Relaxed structures from a DFT study of a free-standing (110) film of 8 cation layers cut from cubic (fluorite, Fm-3m) CeO2; with 2 × (O added as a peroxide) on each face per 42 Å² cell

They can include metastable forms, forms that only their symmetry keeps from distorting, and reference structures, such as a clean host or a free molecule. Many lattices were held, and may come from another functional. Learned potentials proposed many of the starting structures, and made any amorphous part.

A film (16 Ce and 36 O atoms), relaxed in r2SCAN+rVV10:
52
Lattice="5.4268 0 0 0 7.6747 0 0 0 30.2" pbc="T T F"
O 4.635 1.91 7.008
O 1.989 5.035 7.983
O 1.988 6.457 7.982
O 4.025 1.909 8.294
Ce 0.063 0.087 8.445
Ce 0.061 3.734 8.446
O 4.664 5.749 8.54
O 1.307 1.912 8.622
Ce 2.797 5.748 10.166
O 4.079 0.074 10.263
O 4.078 3.748 10.259
O 1.351 3.906 10.349
O 1.351 7.591 10.344
Ce 2.679 1.912 10.369
O 4.072 5.744 12.139
O 1.345 1.907 12.212
Ce 0.005 3.853 12.233
Ce 0.003 7.644 12.228
O 4.057 1.916 12.256
O 1.361 5.754 12.265
O 1.355 3.815 14.138
O 4.068 3.857 14.143
Ce 2.703 5.745 14.12
O 4.072 7.642 14.123
O 1.357 0.009 14.158
Ce 2.715 1.917 14.151
O 4.07 1.897 16.042
Ce 0.001 7.663 16.05
O 1.358 1.939 16.077
Ce 5.416 3.835 16.08
O 1.354 5.724 16.057
O 4.068 5.765 16.062
O 4.073 3.827 17.935
O 1.342 7.664 17.945
O 4.057 -0.001 17.988
Ce 2.715 1.936 17.972
Ce 2.717 5.727 17.967
O 1.357 3.836 18.061
Ce 5.391 7.669 19.831
O 1.364 1.832 19.937
O 4.063 1.989 19.856
O 4.063 5.675 19.851
O 1.363 5.832 19.941
Ce 0.082 3.832 20.034
O 4.018 7.669 21.578
O 1.949 3.832 21.66
Ce 2.773 1.818 21.755
Ce 2.772 5.846 21.754
O 1.309 7.67 21.906
O 4.699 3.123 22.218
O 4.7 4.545 22.217
O 1.919 7.671 23.192

A film (16 Ce and 36 O atoms), relaxed in r2SCAN+rVV10:
52
Lattice="5.4268 0 0 0 7.6747 0 0 0 30.2" pbc="T T F"
O 4.637 5.759 7.007
O 1.988 1.212 7.982
O 1.989 2.634 7.984
O 4.025 5.76 8.293
Ce 0.061 3.936 8.446
Ce 0.062 7.583 8.445
O 4.664 1.921 8.54
O 1.307 5.759 8.624
Ce 2.797 1.922 10.167
O 1.35 0.08 10.345
O 1.351 3.764 10.35
O 4.078 3.923 10.259
O 4.078 7.596 10.263
Ce 2.679 5.759 10.371
O 4.071 1.927 12.139
Ce 0.002 0.027 12.231
Ce 0.004 3.817 12.231
O 1.344 5.765 12.212
O 1.36 1.917 12.267
O 4.056 5.754 12.258
O 4.071 0.031 14.125
Ce 2.702 1.922 14.123
O 4.067 3.813 14.146
O 1.354 3.857 14.137
Ce 2.714 5.759 14.154
O 1.357 7.661 14.158
O 4.067 5.78 16.049
Ce 0.003 0.007 16.062
O 1.352 1.943 16.052
O 4.064 1.9 16.073
Ce 5.417 3.836 16.062
O 1.356 5.738 16.075
O 1.339 0.009 17.939
O 4.08 3.847 17.938
Ce 2.711 1.921 17.977
O 1.369 3.834 18.02
Ce 2.709 5.758 17.982
O 4.051 7.671 18.019
Ce 5.355 0.003 19.905
O 1.361 1.834 19.917
O 4.058 2.007 19.907
Ce 0.064 3.839 19.905
O 4.058 5.671 19.917
O 1.362 5.845 19.908
O 3.94 0.005 21.608
O 1.479 3.843 21.608
Ce 2.708 1.917 21.796
Ce 2.711 5.755 21.797
O 4.136 3.832 21.903
O 1.282 7.667 21.903
O 1.869 0.008 23.193
O 3.549 3.839 23.193

A film (16 Ce and 36 O atoms), relaxed in r2SCAN+rVV10:
52
Lattice="5.4268 0 0 0 7.6747 0 0 0 30.2" pbc="T T F"
O 4.583 1.924 7.008
O 0.83 5.757 7.008
O 3.99 1.922 8.296
O 1.421 5.76 8.296
Ce 5.419 0.005 8.405
Ce 5.42 3.842 8.405
O 1.221 1.927 8.596
O 4.191 5.765 8.596
O 4.071 0.094 10.292
Ce 2.637 1.926 10.296
O 4.071 3.757 10.286
O 1.34 3.931 10.292
Ce 2.774 5.763 10.297
O 1.34 7.594 10.286
Ce 5.418 0.007 12.221
O 1.333 1.921 12.182
Ce 5.42 3.844 12.221
O 4.078 5.758 12.182
O 4.048 1.931 12.263
O 1.363 5.768 12.263
O 1.35 0.027 14.149
Ce 2.712 1.926 14.141
O 1.346 3.824 14.129
O 4.061 3.865 14.149
Ce 2.699 5.763 14.141
O 4.065 7.661 14.129
Ce 5.425 0.007 16.059
O 1.351 1.946 16.071
O 4.063 1.905 16.052
Ce 5.412 3.844 16.059
O 1.347 5.743 16.052
O 4.059 5.784 16.071
O 1.335 0.003 17.938
O 4.076 3.84 17.937
O 4.046 0.011 18.018
Ce 2.705 1.926 17.979
O 1.364 3.848 18.018
Ce 2.706 5.763 17.979
Ce 5.35 0.007 19.904
O 1.357 1.839 19.91
O 4.053 2.013 19.913
Ce 0.06 3.844 19.904
O 4.053 5.676 19.91
O 1.357 5.85 19.913
O 3.934 0.006 21.604
O 1.476 3.844 21.605
Ce 2.705 1.926 21.795
Ce 2.705 5.763 21.795
O 1.277 0.007 21.904
O 4.134 3.846 21.904
O 1.868 0.011 23.192
O 3.542 3.843 23.192
